Relaxed structures from a DFT study of B at the coincidence interface of Ru(0001) with β-Si3N4(0001)

They can include metastable forms and reference structures, such as a clean host or a free molecule. Learned potentials proposed many of the starting structures, and made any amorphous part.

A periodic cell (BN96Ru150Si72), relaxed in r2SCAN with the first 67 atoms held:
319
Lattice="13.5215 0 0 -6.7608 11.71 0 0 0 24.551" pbc="T T T"
Ru 2.24 0.791 0.638
Ru 4.955 5.45 0.638
Ru -3.128 5.488 0.618
Ru -0.438 5.472 0.638
Ru 6.314 7.772 0.618
Ru -3.189 10.163 0.618
Ru 4.944 0.763 0.735
Ru -0.457 0.888 0.662
Ru -1.814 3.144 0.735
Ru 6.22 3.066 0.662
Ru 9.002 3.11 0.68
Ru 7.588 5.405 0.707
Ru -1.715 7.775 0.707
Ru 0.995 7.759 0.662
Ru 3.627 7.806 0.735
Ru -0.434 10.147 0.68
Ru -5.877 10.243 0.707
Ru 4.95 10.166 0.68
Ru 7.614 0.785 0.839
Ru 10.392 0.82 0.839
Ru 3.578 3.05 0.823
Ru 0.849 3.183 0.823
Ru 2.329 5.48 0.823
Ru -4.508 7.808 0.788
Ru 2.273 10.108 0.839
N 11.282 1.07 21.818
N 2.063 1.39 21.819
N 6.953 1.432 21.818
N 4.525 4.998 21.819
N 0.169 5.326 21.819
N 8.827 5.316 21.804
N -2.257 8.893 21.804
N 2.044 9.211 21.818
N 6.948 9.215 21.804
Si 9.543 3.704 21.879
Si -1.563 5.524 21.944
Si 5.563 6.399 21.944
Si 5.194 9.401 21.879
Si -1.219 10.318 21.879
Si -4.003 11.5 21.944
N 4.497 0.027 22.009
Si 5.221 1.648 21.953
Si -1.186 2.462 21.953
N -2.228 3.9 22.009
Si 2.723 7.603 21.953
N 4.488 7.787 22.009
N 9.013 0.001 23.216
Si 10.805 0.17 23.215
Si 7.971 1.469 23.215
N 8.974 2.833 23.203
N 2.252 3.904 23.213
Si 8.375 6.158 23.232
N -4.508 7.808 23.184
Si -2.761 8.08 23.232
Si 7.904 9.185 23.232
Si 1.502 10.075 23.215
N -0.181 10.261 23.203
N 4.724 10.329 23.203
Si 1.597 2.174 23.281
Si 4.079 4.202 23.281
Si 1.082 5.337 23.281
N -0.166 2.264 23.372
N 4.882 2.631 23.372
N -2.109 6.414 23.38
N 6.606 6.427 23.38
N 2.041 6.818 23.372
N -4.501 10.583 23.38
Ru 10.342 3.925 2.736
Ru 4.984 8.606 2.736
Ru -1.805 10.902 2.733
Ru 0.915 1.548 2.779
Ru 3.597 1.514 2.807
Ru 6.29 1.574 2.786
Ru 11.736 1.584 2.787
Ru -0.491 3.945 2.807
Ru 2.253 3.909 2.82
Ru 4.968 3.93 2.778
Ru 7.651 3.894 2.761
Ru -1.825 6.24 2.84
Ru 0.879 6.25 2.786
Ru 9.012 6.206 2.756
Ru 3.658 6.268 2.804
Ru 6.313 6.274 2.839
Ru -3.115 8.613 2.756
Ru -0.432 8.592 2.768
Ru 2.26 8.572 2.787
Ru 7.626 8.618 2.756
Ru -4.486 10.921 2.842
Ru 6.301 10.952 2.76
Ru 8.996 1.588 2.861
Ru 0.894 10.905 2.86
Ru 3.634 10.944 2.86
Ru -0.453 0.794 4.925
Ru 2.25 0.786 4.909
Ru 4.96 0.781 4.931
Ru 7.647 0.79 4.926
Ru 10.372 0.806 4.927
Ru 0.887 3.127 4.931
Ru 3.617 3.124 4.924
Ru 6.31 3.128 4.923
Ru 11.709 3.132 4.935
Ru 9.017 3.152 4.921
Ru -0.452 5.478 4.915
Ru 2.252 5.487 4.93
Ru 4.964 5.471 4.907
Ru 7.666 5.465 4.902
Ru 10.355 5.462 4.92
Ru -4.51 7.814 4.903
Ru -1.802 7.824 4.908
Ru 0.902 7.817 4.923
Ru 3.612 7.825 4.939
Ru 6.304 7.827 4.916
Ru -0.472 10.149 4.927
Ru 2.265 10.146 4.938
Ru 4.975 10.144 4.918
Ru -3.144 10.154 4.924
Ru 7.652 10.157 4.902
Ru 2.255 3.922 7.047
Ru 9.022 6.273 7.044
Ru -3.171 8.598 7.044
Ru 7.674 8.59 7.039
Ru 0.902 1.586 7.091
Ru 3.611 1.597 7.092
Ru 6.315 1.597 7.084
Ru 9.022 1.582 7.082
Ru 11.743 1.571 7.087
Ru -0.431 3.915 7.099
Ru 4.957 3.91 7.085
Ru 7.674 3.916 7.064
Ru 10.377 3.905 7.072
Ru 3.593 6.245 7.077
Ru -1.796 6.261 7.064
Ru 0.907 6.259 7.098
Ru 6.322 6.255 7.074
Ru -0.458 8.613 7.071
Ru 2.237 8.598 7.08
Ru 4.946 8.605 7.07
Ru -4.512 10.943 7.079
Ru 3.61 10.946 7.076
Ru 6.308 10.941 7.057
Ru -1.794 10.96 7.066
Ru 0.893 10.953 7.063
Ru -3.159 5.492 9.15
Ru 4.951 5.462 9.147
Ru 6.323 7.833 9.144
Ru -1.835 7.873 9.129
Ru -3.152 10.148 9.144
Ru 7.623 10.111 9.146
Ru -0.421 0.77 9.241
Ru 2.25 0.829 9.156
Ru 7.671 0.816 9.2
Ru 10.383 0.8 9.195
Ru 4.962 0.874 9.209
Ru -1.738 3.112 9.21
Ru 9.022 3.132 9.209
Ru 6.335 3.174 9.242
Ru -0.421 5.486 9.172
Ru 7.729 5.472 9.153
Ru -4.512 7.82 9.225
Ru 0.864 7.836 9.214
Ru 3.564 7.784 9.185
Ru -0.447 10.166 9.213
Ru 2.248 10.188 9.192
Ru 4.952 10.174 9.193
Ru 0.902 3.12 9.267
Ru 3.635 3.159 9.259
Ru 2.214 5.517 9.273
Ru -1.829 6.301 11.128
Ru 6.358 6.282 11.107
Ru -4.524 10.904 11.098
Ru 10.513 3.942 11.217
Ru 4.905 8.502 11.217
Ru 2.262 8.701 11.224
Ru 0.941 11.02 11.242
Ru 3.574 10.976 11.238
Ru -1.883 11.066 11.205
Ru 9.054 1.531 11.263
Ru 11.744 1.454 11.274
Ru 6.432 1.654 11.278
Ru 2.254 3.938 11.259
Ru 4.985 3.99 11.346
Ru 7.699 4.016 11.334
Ru 9.056 6.206 11.309
Ru 7.607 8.615 11.307
Ru -3.165 8.659 11.299
Ru 6.38 10.878 11.302
Ru 0.968 1.527 11.355
Ru 3.559 1.68 11.385
Ru -0.324 3.947 11.408
Ru 3.593 6.162 11.357
Ru -0.621 8.674 11.454
Ru 0.884 6.305 11.57
B 0.862 8.203 12.674
N 2.1 1.366 13.221
N 4.518 5.007 13.229
N 8.655 5.257 13.218
N -2.221 8.776 13.228
N 6.993 9.345 13.238
N 11.291 1.194 13.319
N 6.816 1.333 13.313
Si 5.107 1.529 13.319
Si -1.226 2.594 13.325
Si 9.359 3.684 13.296
N 0.131 5.231 13.265
Si -1.604 5.563 13.29
Si 5.636 6.367 13.28
Si 2.888 7.36 13.332
Si 5.287 9.509 13.307
Si -1.168 10.146 13.325
Si -4.051 11.427 13.278
N 11.119 3.956 13.363
N 4.609 7.856 13.376
N 1.913 8.857 13.432
N -2.254 11.546 13.354
N 2.256 3.858 14.53
N 2.244 11.65 14.537
Si 10.761 0.227 14.617
Si 7.907 1.354 14.62
Si 1.56 2.259 14.616
Si 3.992 4.088 14.622
Si 8.272 6.177 14.635
N 8.999 7.78 14.585
Si -2.774 7.951 14.646
Si 7.984 9.221 14.643
N -0.186 2.494 14.72
N 4.678 2.468 14.721
N 8.924 2.793 14.705
Si 1.197 5.236 14.657
N 6.552 6.363 14.747
Si 1.56 10.041 14.705
N -0.18 10.207 14.735
N 4.707 10.323 14.704
N -4.517 10.625 14.744
N -2.049 6.378 14.753
N 2.312 6.594 14.783
N 11.258 1.03 16.107
N 2.011 1.405 16.098
N 6.97 1.391 16.113
Si 5.218 1.601 16.142
Si -1.214 2.45 16.138
Si 9.489 3.684 16.112
N 11.254 3.87 16.109
N 4.517 4.91 16.101
N 0.216 5.309 16.121
N 8.775 5.303 16.088
Si 5.537 6.354 16.146
N 4.499 7.788 16.123
N -2.26 8.827 16.097
N 2.033 9.187 16.144
N 6.974 9.234 16.095
Si 5.216 9.41 16.121
Si -1.224 10.256 16.138
Si -4.014 11.509 16.144
N -2.254 11.693 16.118
Si -1.546 5.487 16.152
Si 2.753 7.565 16.167
Si 10.766 0.174 17.538
Si 7.962 1.406 17.54
Si 1.532 2.269 17.536
N 2.25 3.884 17.524
Si 4.009 4.073 17.541
Si 8.292 6.172 17.526
N 9.006 7.789 17.52
Si -2.759 7.976 17.535
Si 7.966 9.22 17.532
N 2.247 11.687 17.527
N -0.228 2.44 17.577
N 4.74 2.465 17.58
N 8.99 2.846 17.554
Si 1.206 5.307 17.556
N 6.531 6.344 17.578
N -2.023 6.365 17.583
N 2.236 6.743 17.606
Si 1.535 10.069 17.562
N -0.227 10.242 17.564
N 4.736 10.273 17.554
N -4.525 10.661 17.581
N 11.281 1.024 18.976
N 2.012 1.411 18.983
N 6.978 1.438 18.982
Si 5.217 1.608 19.029
Si -1.212 2.464 19.024
Si 9.508 3.702 18.987
N 11.266 3.892 19.027
N 4.519 4.927 18.982
N 0.216 5.334 18.994
N 8.773 5.313 18.967
Si -1.543 5.507 19.028
Si 5.546 6.366 19.023
Si 2.746 7.601 19.04
N 4.504 7.792 19.033
N -2.245 8.831 18.969
N 2.01 9.21 18.996
N 6.979 9.243 18.97
Si 5.217 9.41 18.993
Si -1.22 10.273 18.997
Si -4.017 11.511 19.023
N -2.261 11.701 19.031
Si 10.775 0.177 20.41
Si 7.974 1.433 20.409
Si 1.536 2.28 20.417
N 9.016 2.861 20.421
N 2.252 3.897 20.442
Si 4.01 4.089 20.421
Si 1.208 5.323 20.425
Si 8.295 6.188 20.395
N 9.011 7.801 20.417
Si -2.756 7.987 20.401
Si 7.974 9.229 20.399
Si 1.526 10.091 20.414
N -0.233 10.276 20.421
N 4.73 10.27 20.419
N 2.251 11.706 20.438
N -0.219 2.456 20.467
N 4.735 2.481 20.469
N -2.034 6.377 20.467
N 6.539 6.368 20.465
N 2.239 6.754 20.48
N -4.515 10.661 20.469

A periodic cell (BN96Ru149Si72), relaxed in r2SCAN with the first 67 atoms held:
318
Lattice="13.5215 0 0 -6.7608 11.71 0 0 0 24.551" pbc="T T T"
Ru 2.24 0.791 0.638
Ru 4.955 5.45 0.638
Ru -3.128 5.488 0.618
Ru -0.438 5.472 0.638
Ru 6.314 7.772 0.618
Ru -3.189 10.163 0.618
Ru 4.944 0.763 0.735
Ru -0.457 0.888 0.662
Ru -1.814 3.144 0.735
Ru 6.22 3.066 0.662
Ru 9.002 3.11 0.68
Ru 7.588 5.405 0.707
Ru -1.715 7.775 0.707
Ru 0.995 7.759 0.662
Ru 3.627 7.806 0.735
Ru -0.434 10.147 0.68
Ru -5.877 10.243 0.707
Ru 4.95 10.166 0.68
Ru 7.614 0.785 0.839
Ru 10.392 0.82 0.839
Ru 3.578 3.05 0.823
Ru 0.849 3.183 0.823
Ru 2.329 5.48 0.823
Ru -4.508 7.808 0.788
Ru 2.273 10.108 0.839
N 11.282 1.07 21.818
N 2.063 1.39 21.819
N 6.953 1.432 21.818
N 4.525 4.998 21.819
N 0.169 5.326 21.819
N 8.827 5.316 21.804
N -2.257 8.893 21.804
N 2.044 9.211 21.818
N 6.948 9.215 21.804
Si 9.543 3.704 21.879
Si -1.563 5.524 21.944
Si 5.563 6.399 21.944
Si 5.194 9.401 21.879
Si -1.219 10.318 21.879
Si -4.003 11.5 21.944
N 4.497 0.027 22.009
Si 5.221 1.648 21.953
Si -1.186 2.462 21.953
N -2.228 3.9 22.009
Si 2.723 7.603 21.953
N 4.488 7.787 22.009
N 9.013 0.001 23.216
Si 10.805 0.17 23.215
Si 7.971 1.469 23.215
N 8.974 2.833 23.203
N 2.252 3.904 23.213
Si 8.375 6.158 23.232
N -4.508 7.808 23.184
Si -2.761 8.08 23.232
Si 7.904 9.185 23.232
Si 1.502 10.075 23.215
N -0.181 10.261 23.203
N 4.724 10.329 23.203
Si 1.597 2.174 23.281
Si 4.079 4.202 23.281
Si 1.082 5.337 23.281
N -0.166 2.264 23.372
N 4.882 2.631 23.372
N -2.109 6.414 23.38
N 6.606 6.427 23.38
N 2.041 6.818 23.372
N -4.501 10.583 23.38
Ru 10.339 3.921 2.736
Ru 4.984 8.606 2.737
Ru -1.805 10.902 2.737
Ru 0.915 1.544 2.777
Ru 3.593 1.51 2.809
Ru 6.29 1.571 2.789
Ru 11.733 1.578 2.798
Ru -0.493 3.942 2.803
Ru 2.251 3.904 2.823
Ru 4.967 3.927 2.78
Ru 7.651 3.89 2.764
Ru -1.827 6.237 2.842
Ru 0.878 6.246 2.78
Ru 9.01 6.203 2.758
Ru 3.656 6.266 2.809
Ru 6.312 6.272 2.843
Ru -3.117 8.61 2.756
Ru -0.432 8.589 2.762
Ru 2.257 8.568 2.785
Ru 7.623 8.615 2.758
Ru -4.49 10.919 2.843
Ru 6.298 10.947 2.765
Ru 8.993 1.586 2.861
Ru 0.893 10.904 2.864
Ru 3.635 10.94 2.861
Ru 2.246 0.781 4.914
Ru 4.958 0.775 4.934
Ru 7.643 0.784 4.938
Ru 10.366 0.798 4.935
Ru 13.062 0.788 4.927
Ru 0.882 3.116 4.941
Ru 3.612 3.117 4.931
Ru 6.307 3.12 4.931
Ru 9.014 3.143 4.936
Ru 11.704 3.124 4.935
Ru -0.455 5.473 4.91
Ru 2.25 5.48 4.925
Ru 4.96 5.466 4.912
Ru 7.663 5.458 4.908
Ru 10.351 5.459 4.919
Ru -4.51 7.811 4.901
Ru -1.804 7.819 4.9
Ru 0.898 7.809 4.923
Ru 3.605 7.819 4.934
Ru 6.301 7.822 4.924
Ru -0.476 10.143 4.924
Ru 2.259 10.137 4.932
Ru 4.969 10.142 4.945
Ru -3.148 10.15 4.922
Ru 7.647 10.152 4.906
Ru 9.015 6.267 7.044
Ru -3.175 8.592 7.043
Ru 7.667 8.579 7.043
Ru 0.888 1.566 7.102
Ru 3.602 1.585 7.098
Ru 6.311 1.585 7.095
Ru 9.021 1.565 7.099
Ru 11.728 1.554 7.105
Ru -0.444 3.899 7.088
Ru 2.251 3.907 7.054
Ru 4.951 3.902 7.09
Ru 7.672 3.899 7.075
Ru 10.37 3.894 7.074
Ru 0.905 6.247 7.085
Ru 3.584 6.242 7.093
Ru 6.313 6.245 7.082
Ru -1.809 6.264 7.08
Ru -0.458 8.602 7.064
Ru 2.232 8.579 7.082
Ru 4.94 8.588 7.076
Ru -4.518 10.938 7.082
Ru -1.801 10.95 7.072
Ru 0.886 10.942 7.083
Ru 3.599 10.931 7.086
Ru 6.301 10.939 7.079
Ru 10.344 5.492 9.14
Ru -1.836 7.878 9.148
Ru 7.625 10.101 9.135
Ru 2.239 0.804 9.168
Ru 7.662 0.791 9.213
Ru 10.403 0.79 9.229
Ru 4.958 0.86 9.216
Ru -1.745 3.074 9.201
Ru 9.026 3.105 9.224
Ru 4.934 5.45 9.163
Ru -0.439 5.476 9.158
Ru 7.725 5.457 9.152
Ru 0.854 7.804 9.24
Ru 3.531 7.777 9.207
Ru 6.323 7.816 9.153
Ru 9.004 7.815 9.23
Ru -3.168 10.143 9.154
Ru 2.21 10.145 9.17
Ru -0.452 10.161 9.209
Ru 4.945 10.152 9.212
Ru 13.024 0.792 9.274
Ru 0.889 3.091 9.263
Ru 3.632 3.14 9.264
Ru 6.326 3.162 9.251
Ru 2.219 5.486 9.26
Ru -1.847 6.292 11.114
Ru 6.358 6.256 11.11
Ru -4.544 10.893 11.113
Ru 10.519 3.916 11.192
Ru 4.894 8.462 11.213
Ru -1.883 11.042 11.218
Ru 9.055 1.521 11.283
Ru 6.463 1.64 11.291
Ru -0.353 3.914 11.333
Ru 2.251 3.902 11.255
Ru 7.703 3.994 11.334
Ru 9.046 6.187 11.3
Ru -3.133 8.65 11.31
Ru -0.558 8.572 11.33
Ru 2.117 8.649 11.278
Ru 7.601 8.592 11.327
Ru 3.569 10.839 11.254
Ru 0.929 10.976 11.257
Ru 0.935 1.532 11.374
Ru 3.508 1.654 11.401
Ru 4.971 3.986 11.355
Ru 0.813 6.212 11.359
Ru 3.544 6.153 11.387
Ru 6.303 10.845 11.351
B 11.649 0.413 12.187
N 2.108 1.378 13.228
Si -1.112 2.609 13.237
N 4.511 5.031 13.221
N 0.156 5.295 13.226
N 8.689 5.254 13.218
N -2.142 8.757 13.219
N 7.005 9.349 13.241
N 11.398 1.163 13.34
N 6.824 1.37 13.326
Si 5.111 1.537 13.316
Si 9.398 3.683 13.288
N 11.166 3.92 13.332
Si -1.581 5.559 13.275
Si 5.634 6.386 13.28
Si 2.868 7.551 13.323
N 2.169 9.12 13.319
Si 5.297 9.536 13.317
Si -1.143 10.156 13.304
Si -4.043 11.436 13.285
N 4.636 7.885 13.359
N -2.247 11.55 13.358
N 2.26 3.9 14.52
N 9.027 -0.001 14.553
Si 7.921 1.387 14.628
Si 1.58 2.289 14.622
Si 3.997 4.109 14.614
Si 1.209 5.299 14.617
Si 8.29 6.185 14.627
N 9.022 7.79 14.572
Si -2.745 7.956 14.63
Si 8.002 9.228 14.645
Si 1.606 10.058 14.624
Si 10.762 0.238 14.694
N -0.167 2.509 14.709
N 4.675 2.484 14.715
N 8.961 2.808 14.704
N -2.048 6.369 14.735
N 6.566 6.372 14.739
N 2.273 6.701 14.722
N -0.148 10.221 14.704
N 4.752 10.362 14.727
N -4.507 10.635 14.749
N 11.276 1.064 16.132
N 2.03 1.425 16.1
N 6.979 1.422 16.114
Si 5.226 1.618 16.137
Si -1.19 2.482 16.131
Si 9.508 3.704 16.113
N 11.272 3.891 16.106
N 4.518 4.933 16.093
N 0.234 5.336 16.096
N 8.785 5.317 16.087
Si -1.528 5.504 16.14
Si 5.546 6.373 16.139
Si 2.751 7.61 16.141
N 4.508 7.808 16.112
N -2.236 8.833 16.082
N 2.05 9.228 16.114
N 6.991 9.236 16.098
Si 5.234 9.426 16.128
Si -1.196 10.266 16.113
Si -3.997 11.523 16.145
N -2.237 11.705 16.109
Si 7.972 1.424 17.539
Si 1.546 2.285 17.538
N 2.259 3.901 17.52
Si 4.016 4.089 17.535
Si 1.216 5.328 17.538
Si 8.302 6.185 17.524
N -4.501 7.801 17.516
Si -2.744 7.988 17.524
Si 7.981 9.23 17.533
Si 1.547 10.088 17.538
N 2.26 11.708 17.529
Si 10.777 0.192 17.555
N -0.213 2.459 17.576
N 4.745 2.479 17.576
N 9.004 2.862 17.552
N -2.01 6.377 17.573
N 6.538 6.356 17.575
N 2.244 6.766 17.58
N -0.215 10.258 17.551
N 4.751 10.292 17.56
N -4.513 10.673 17.58
N 4.508 0 19.027
N 11.292 1.036 18.988
N 2.02 1.421 18.984
N 6.984 1.45 18.98
Si 5.223 1.618 19.024
Si -1.203 2.477 19.024
Si 9.516 3.713 18.988
N -2.248 3.904 19.026
N 4.524 4.937 18.98
N 0.226 5.347 18.981
N 8.779 5.323 18.966
Si -1.534 5.519 19.02
Si 5.552 6.376 19.02
Si 2.751 7.613 19.026
N 4.51 7.802 19.028
N -2.236 8.839 18.963
N 2.017 9.223 18.981
N 6.988 9.25 18.969
Si 5.225 9.418 18.994
Si -1.21 10.283 18.987
Si -4.008 11.521 19.023
N 9.015 0 20.438
Si 10.778 0.18 20.412
Si 7.977 1.437 20.409
Si 1.54 2.286 20.418
N 9.02 2.866 20.419
N 2.255 3.904 20.44
Si 4.013 4.094 20.417
Si 1.21 5.331 20.419
Si 8.298 6.194 20.395
N -4.506 7.806 20.416
Si -2.751 7.992 20.396
Si 7.978 9.233 20.399
Si 1.529 10.092 20.408
N -0.23 10.28 20.419
N 4.734 10.273 20.42
N -0.215 2.463 20.47
N 4.738 2.485 20.468
N -2.028 6.381 20.464
N 6.541 6.372 20.466
N 2.241 6.763 20.47
N -4.51 10.665 20.467

A slab (BN96Ru150Si72), relaxed in r2SCAN with the first 67 atoms held:
319
Lattice="13.5215 0 0 -6.7608 11.71 0 0 0 35.77" pbc="T T F"
N 11.282 1.07 15.294
N 2.063 1.39 15.295
N 6.953 1.432 15.294
N 4.525 4.998 15.295
N 0.169 5.326 15.295
N 8.827 5.316 15.28
N -2.257 8.893 15.28
N 2.044 9.211 15.294
N 6.948 9.215 15.28
Si 5.221 1.648 15.429
Si -1.186 2.462 15.429
Si 9.543 3.704 15.356
Si -1.563 5.524 15.421
Si 5.563 6.399 15.421
Si 2.723 7.604 15.429
Si 5.194 9.401 15.356
Si -1.219 10.318 15.356
Si -4.003 11.5 15.421
N 4.496 0.027 15.486
N -2.228 3.9 15.486
N 4.488 7.787 15.486
N 9.013 0.001 16.692
Si 10.805 0.17 16.692
Si 7.971 1.469 16.692
N 8.974 2.833 16.679
N 2.252 3.904 16.69
Si 8.375 6.158 16.708
N -4.508 7.808 16.66
Si -2.761 8.08 16.708
Si 7.904 9.185 16.708
Si 1.502 10.075 16.692
N -0.181 10.261 16.679
N 4.724 10.329 16.679
Si 1.597 2.174 16.758
N -0.166 2.264 16.848
N 4.882 2.631 16.848
Si 4.079 4.202 16.758
Si 1.082 5.337 16.758
N 2.041 6.818 16.848
N -2.109 6.414 16.856
N 6.606 6.427 16.856
N -4.501 10.583 16.856
Ru -3.128 5.488 18.645
Ru 6.313 7.772 18.645
Ru -3.189 10.163 18.645
Ru 2.24 0.791 18.666
Ru -0.457 0.888 18.69
Ru 6.22 3.066 18.69
Ru 9.002 3.11 18.708
Ru 4.955 5.45 18.666
Ru 7.588 5.405 18.734
Ru -0.438 5.472 18.666
Ru -1.716 7.775 18.734
Ru 0.995 7.76 18.69
Ru -0.434 10.147 18.708
Ru -5.877 10.243 18.734
Ru 4.95 10.166 18.708
Ru 4.944 0.763 18.763
Ru 3.578 3.05 18.85
Ru -1.814 3.144 18.763
Ru 0.849 3.183 18.85
Ru 2.329 5.48 18.85
Ru -4.508 7.808 18.815
Ru 3.627 7.806 18.763
Ru 7.614 0.785 18.866
Ru 10.392 0.82 18.866
Ru 2.272 10.108 18.866
N 4.504 0.002 6.499
N -2.253 3.906 6.499
N 4.506 7.806 6.499
N 11.256 1.064 6.699
N 2.05 1.436 6.705
N 6.972 1.412 6.699
N 4.492 4.963 6.705
N 0.216 5.314 6.705
N 8.81 5.338 6.693
N -2.268 8.867 6.693
N 2.051 9.237 6.699
N 6.976 9.219 6.693
Si 2.809 0.046 6.944
Si 5.389 1.45 6.944
Si 12.079 2.415 6.944
Si 9.57 3.948 6.932
Si -1.367 5.352 6.944
Si 5.316 6.315 6.944
Si 2.81 7.849 6.944
Si 5.393 9.256 6.932
Si -1.444 10.22 6.932
Si 10.762 0.187 8.048
Si 7.978 1.423 8.048
Si 8.298 6.202 8.044
Si -2.76 7.992 8.044
Si 7.98 9.23 8.044
Si 1.539 10.103 8.048
N 9.013 0.001 8.076
Si 1.538 2.298 8.056
N 9.059 2.851 8.139
N 2.252 3.905 8.085
Si 4.001 4.089 8.057
Si 1.219 5.326 8.057
N 6.522 6.423 8.15
N -4.508 7.808 8.069
N 4.697 10.246 8.139
N -0.239 10.326 8.139
N 4.696 2.439 8.153
N -0.238 2.521 8.153
N -2.063 6.343 8.15
N 2.3 6.753 8.153
N -4.462 10.658 8.15
N 4.505 0.001 9.552
N 11.294 1.003 9.568
N 1.978 1.429 9.575
N 7.005 1.475 9.568
Si 5.248 1.623 9.622
Si -1.221 2.451 9.622
Si 9.491 3.737 9.605
N -2.255 3.905 9.552
N 4.533 4.905 9.575
N 8.739 5.332 9.561
N 0.245 5.38 9.575
Si -1.512 5.526 9.62
Si 5.539 6.354 9.62
Si 2.731 7.639 9.622
N 4.507 7.807 9.552
N -2.228 8.808 9.561
N 1.98 9.235 9.568
N 7.007 9.283 9.561
Si 5.249 9.43 9.605
Si -1.222 10.257 9.605
Si -4.031 11.544 9.62
N 9.013 0.001 11.017
Si 10.769 0.186 11.004
Si 7.976 1.429 11.004
Si 1.534 2.293 11.013
N -0.229 2.47 11.049
N 4.736 2.473 11.049
N 9.012 2.868 11.026
N 2.252 3.905 11.023
Si 4.007 4.088 11.013
Si 1.216 5.333 11.013
Si 8.294 6.198 10.997
N -2.024 6.376 11.045
N 6.531 6.372 11.045
N 2.251 6.771 11.049
N -4.508 7.808 11.003
Si -2.754 7.99 10.997
Si 7.979 9.236 10.997
Si 1.534 10.098 11.004
N -0.229 10.277 11.026
N 4.736 10.279 11.026
N -4.511 10.675 11.045
N 11.289 1.031 12.449
N 6.984 1.457 12.449
N 8.771 5.327 12.439
N -2.239 8.838 12.439
N 2.007 9.226 12.449
N 6.986 9.258 12.439
N 4.503 0.003 12.496
N 2.009 1.422 12.457
Si 5.223 1.619 12.5
Si -1.212 2.475 12.5
Si 9.512 3.72 12.466
N -2.252 3.906 12.496
N 4.524 4.935 12.457
N 0.224 5.357 12.457
Si -1.535 5.52 12.496
Si 5.546 6.377 12.496
Si 2.747 7.62 12.5
N 4.506 7.804 12.496
Si 5.224 9.419 12.466
Si -1.218 10.284 12.466
Si -4.014 11.527 12.496
N 9.013 0.001 13.916
Si 10.776 0.182 13.882
Si 7.975 1.437 13.882
Si 1.538 2.287 13.894
N -0.219 2.464 13.943
N 4.736 2.485 13.942
N 9.019 2.868 13.893
N 2.252 3.905 13.922
Si 4.011 4.094 13.894
Si 1.209 5.333 13.894
Si 8.296 6.196 13.872
N -2.031 6.381 13.939
N 6.539 6.376 13.939
N 2.241 6.765 13.943
N -4.508 7.808 13.894
Si -2.754 7.993 13.872
Si 7.975 9.235 13.872
Si 1.528 10.094 13.882
N -0.233 10.283 13.893
N 4.732 10.273 13.893
N -4.511 10.667 13.939
Ru 0.915 1.536 20.806
Ru 3.591 1.498 20.828
Ru 6.286 1.562 20.815
Ru 11.734 1.573 20.816
Ru -0.496 3.941 20.831
Ru 4.968 3.923 20.807
Ru 7.65 3.885 20.795
Ru 10.341 3.918 20.77
Ru 0.874 6.239 20.806
Ru 9.009 6.199 20.79
Ru 3.661 6.259 20.829
Ru -3.119 8.6 20.797
Ru -0.433 8.582 20.801
Ru 2.258 8.56 20.818
Ru 4.985 8.598 20.769
Ru 7.628 8.607 20.791
Ru -1.806 10.894 20.768
Ru 6.304 10.943 20.794
Ru 8.991 1.577 20.887
Ru 2.252 3.9 20.853
Ru -1.828 6.234 20.878
Ru 6.313 6.268 20.871
Ru -4.488 10.908 20.87
Ru 0.894 10.895 20.888
Ru 3.635 10.934 20.889
Ru 2.249 0.768 22.944
Ru 0.884 3.112 22.947
Ru 3.619 3.105 22.946
Ru 2.258 5.478 22.947
Ru 4.965 5.462 22.942
Ru 7.665 5.456 22.939
Ru -1.801 7.807 22.941
Ru 6.313 7.82 22.947
Ru 7.657 10.144 22.941
Ru 4.963 0.759 22.964
Ru 7.647 0.772 22.958
Ru 10.37 0.791 22.958
Ru 13.067 0.778 22.954
Ru 6.308 3.112 22.952
Ru 9.014 3.139 22.952
Ru 11.703 3.122 22.964
Ru -0.455 5.468 22.951
Ru 10.351 5.455 22.954
Ru 0.907 7.804 22.959
Ru 3.617 7.815 22.964
Ru 9.014 7.803 22.966
Ru -3.144 10.134 22.953
Ru -0.469 10.132 22.962
Ru 2.266 10.135 22.957
Ru 4.978 10.135 22.955
Ru 0.903 1.553 25.109
Ru 3.603 1.552 25.106
Ru 6.308 1.556 25.111
Ru 9.015 1.552 25.112
Ru 11.724 1.552 25.116
Ru -0.448 3.897 25.111
Ru 2.255 3.893 25.084
Ru 4.956 3.896 25.105
Ru 7.66 3.896 25.104
Ru 10.363 3.898 25.114
Ru -1.805 6.235 25.127
Ru 0.901 6.232 25.1
Ru 3.608 6.232 25.107
Ru 6.312 6.237 25.112
Ru 9.014 6.234 25.091
Ru -3.151 8.576 25.115
Ru -0.451 8.574 25.121
Ru 2.251 8.572 25.117
Ru 4.963 8.58 25.111
Ru 7.665 8.579 25.107
Ru -4.504 10.914 25.119
Ru -1.804 10.913 25.101
Ru 0.902 10.916 25.118
Ru 3.607 10.92 25.116
Ru 6.313 10.92 25.11
Ru -0.444 0.768 27.25
Ru 2.253 0.77 27.234
Ru 4.958 0.77 27.248
Ru 7.665 0.77 27.237
Ru 10.365 0.768 27.242
Ru 0.903 3.107 27.238
Ru 3.608 3.11 27.238
Ru 6.308 3.113 27.246
Ru 9.013 3.108 27.238
Ru 11.719 3.111 27.249
Ru 2.257 5.449 27.24
Ru 4.959 5.45 27.234
Ru -0.443 5.451 27.238
Ru 7.663 5.452 27.241
Ru 10.359 5.454 27.244
Ru -1.804 7.791 27.247
Ru 3.61 7.793 27.248
Ru 6.312 7.795 27.24
Ru -3.15 10.14 27.246
Ru -0.455 10.142 27.244
Ru 2.254 10.134 27.24
Ru 4.96 10.134 27.244
Ru 7.665 10.132 27.239
Ru 0.906 7.785 27.253
Ru 9.013 7.787 27.258
Ru 3.608 1.544 29.287
Ru 6.311 1.546 29.287
Ru 9.015 1.546 29.29
Ru 11.722 1.542 29.287
Ru 0.902 1.551 29.29
Ru -0.446 3.879 29.292
Ru 2.255 3.888 29.279
Ru 4.955 3.888 29.288
Ru 7.666 3.888 29.285
Ru 10.36 3.882 29.293
Ru 0.949 6.207 29.29
Ru 3.604 6.231 29.288
Ru 6.312 6.23 29.293
Ru 8.971 6.207 29.292
Ru -3.24 8.629 29.349
Ru -0.366 8.626 29.345
Ru 2.26 8.566 29.293
Ru 4.962 8.575 29.291
Ru 7.656 8.569 29.295
Ru -4.51 10.924 29.299
Ru 0.906 10.922 29.293
Ru 3.607 10.917 29.288
Ru 6.311 10.913 29.286
Ru -1.804 10.964 29.29
Ru -1.8 6.121 29.354
B -1.805 7.781 30.467
